Relaxed structures: Co4InO8

Films of Co4InO8 with (001) faces were cut to different thicknesses. Each has the bulk's composition, and bare surfaces. Indices refer to the conventional cell of the ordered crystal (F-43m). The in-plane lattice was held at the bulk's, and all atoms relaxed.

The (001) surface of Co4InO8 (F-43m), 4.1 Å film, spin-polarized, relaxed in r2SCAN:
13
Lattice="5.7614 0 0 0 5.7614 0 0 0 15.3391" pbc="T T F"
O 1.173 2.881 6.552
O 4.588 2.881 6.552
O 1.213 0 6.752
O 4.548 0 6.752
Co 0 1.45 6.775
Co 0 4.311 6.775
In 2.881 2.881 7.67
Co 1.45 0 8.564
Co 4.311 0 8.564
O 0 1.213 8.587
O 0 4.548 8.587
O 2.881 1.173 8.787
O 2.881 4.588 8.787

The (001) surface of Co4InO8 (F-43m), 4.1 Å film, spin-polarized, relaxed in PBEsol:
13
Lattice="5.7579 0 0 0 5.7579 0 0 0 15.3391" pbc="T T F"
O 1.151 2.879 6.567
O 4.606 2.879 6.567
O 1.192 0 6.746
O 4.566 0 6.746
Co 0 1.437 6.763
Co 0 4.321 6.763
In 2.879 2.879 7.67
Co 1.437 0 8.576
Co 4.321 0 8.576
O 0 1.192 8.593
O 0 4.566 8.593
O 2.879 1.151 8.772
O 2.879 4.606 8.772

The (001) surface of Co4InO8 (F-43m), 8.1 Å film, spin-polarized, relaxed in r2SCAN:
26
Lattice="5.7614 0 0 0 5.7614 0 0 0 19.4105" pbc="T T F"
O 1.151 2.881 6.537
O 4.61 2.881 6.537
O 1.213 0 6.797
O 4.549 0 6.797
Co 0 1.426 6.789
Co 0 4.335 6.789
In 2.881 2.881 7.558
O 0 1.241 8.59
O 0 4.52 8.59
Co 1.399 0 8.693
Co 4.362 0 8.693
O 2.881 1.243 8.813
O 2.881 4.519 8.813
O 1.638 0 10.598
O 4.123 0 10.598
Co 2.881 1.482 10.718
Co 2.881 4.28 10.718
O 1.639 2.881 10.821
O 4.122 2.881 10.821
In 0 0 11.852
O 2.881 1.668 12.613
Co 1.455 2.881 12.621
Co 4.307 2.881 12.621
O 2.881 4.094 12.613
O 0 1.729 12.874
O 0 4.032 12.874

The (001) surface of Co4InO8 (F-43m), 8.1 Å film, spin-polarized, relaxed in PBEsol:
26
Lattice="5.7579 0 0 0 5.7579 0 0 0 19.4105" pbc="T T F"
O 1.141 2.879 6.534
O 4.617 2.879 6.534
O 1.204 0 6.801
O 4.554 0 6.801
Co 0 1.428 6.803
Co 0 4.33 6.803
In 2.879 2.879 7.549
O 0 1.21 8.601
O 0 4.548 8.601
Co 1.395 0 8.694
Co 4.363 0 8.694
O 2.879 1.233 8.816
O 2.879 4.525 8.816
O 1.646 0 10.594
O 4.112 0 10.594
Co 2.879 1.484 10.717
Co 2.879 4.274 10.717
O 1.669 2.879 10.81
O 4.089 2.879 10.81
In 0 0 11.861
O 2.879 1.675 12.61
Co 1.451 2.879 12.607
Co 4.307 2.879 12.607
O 2.879 4.083 12.61
O 0 1.738 12.876
O 0 4.02 12.876

The (001) surface of Co4InO8 (F-43m), 12.2 Å film, spin-polarized, relaxed in r2SCAN:
39
Lattice="5.7614 0 0 0 5.7614 0 0 0 23.482" pbc="T T F"
O 1.151 2.881 6.534
O 4.61 2.881 6.534
O 1.212 0 6.785
O 4.549 0 6.785
Co 0 1.427 6.783
Co 0 4.334 6.783
In 2.881 2.881 7.563
O 0 1.238 8.582
O 0 4.523 8.582
Co 1.406 0 8.681
Co 4.355 0 8.681
O 2.881 1.247 8.811
O 2.881 4.514 8.811
O 1.652 0 10.578
O 4.11 0 10.578
Co 2.881 1.492 10.746
Co 2.881 4.27 10.746
O 1.644 2.881 10.876
O 4.117 2.881 10.876
In 0 0 11.741
O 2.881 1.644 12.606
O 2.881 4.117 12.606
Co 1.492 2.881 12.736
Co 4.27 2.881 12.736
O 0 1.652 12.904
O 0 4.11 12.904
O 1.247 2.881 14.671
O 4.514 2.881 14.671
Co 0 1.406 14.801
Co 0 4.355 14.801
O 1.238 0 14.9
O 4.523 0 14.9
In 2.881 2.881 15.919
Co 1.427 0 16.699
Co 4.334 0 16.699
O 0 1.212 16.697
O 0 4.549 16.697
O 2.881 1.151 16.948
O 2.881 4.61 16.948

The (001) surface of Co4InO8 (F-43m), 12.2 Å film, spin-polarized, relaxed in PBEsol (doubtful):
39
Lattice="5.7579 0 0 0 5.7579 0 0 0 23.482" pbc="T T F"
O 1.141 2.879 6.534
O 4.617 2.879 6.534
O 1.203 0 6.794
O 4.555 0 6.794
Co 0 1.428 6.802
Co 0 4.33 6.802
In 2.879 2.879 7.554
O 0 1.207 8.598
O 0 4.551 8.598
Co 1.402 0 8.686
Co 4.356 0 8.686
O 2.879 1.243 8.822
O 2.879 4.515 8.822
O 1.664 0 10.578
O 4.093 0 10.578
Co 2.879 1.493 10.747
Co 2.879 4.265 10.747
O 1.649 2.879 10.881
O 4.109 2.879 10.881
In 0 0 11.741
O 2.879 1.649 12.601
O 2.879 4.109 12.601
Co 1.493 2.879 12.735
Co 4.265 2.879 12.735
O 0 1.664 12.904
O 0 4.093 12.904
O 1.243 2.879 14.66
O 4.515 2.879 14.66
Co 0 1.402 14.796
Co 0 4.356 14.796
O 1.207 0 14.884
O 4.551 0 14.884
In 2.879 2.879 15.928
Co 1.428 0 16.68
Co 4.33 0 16.68
O 0 1.203 16.688
O 0 4.555 16.688
O 2.879 1.141 16.948
O 2.879 4.617 16.948
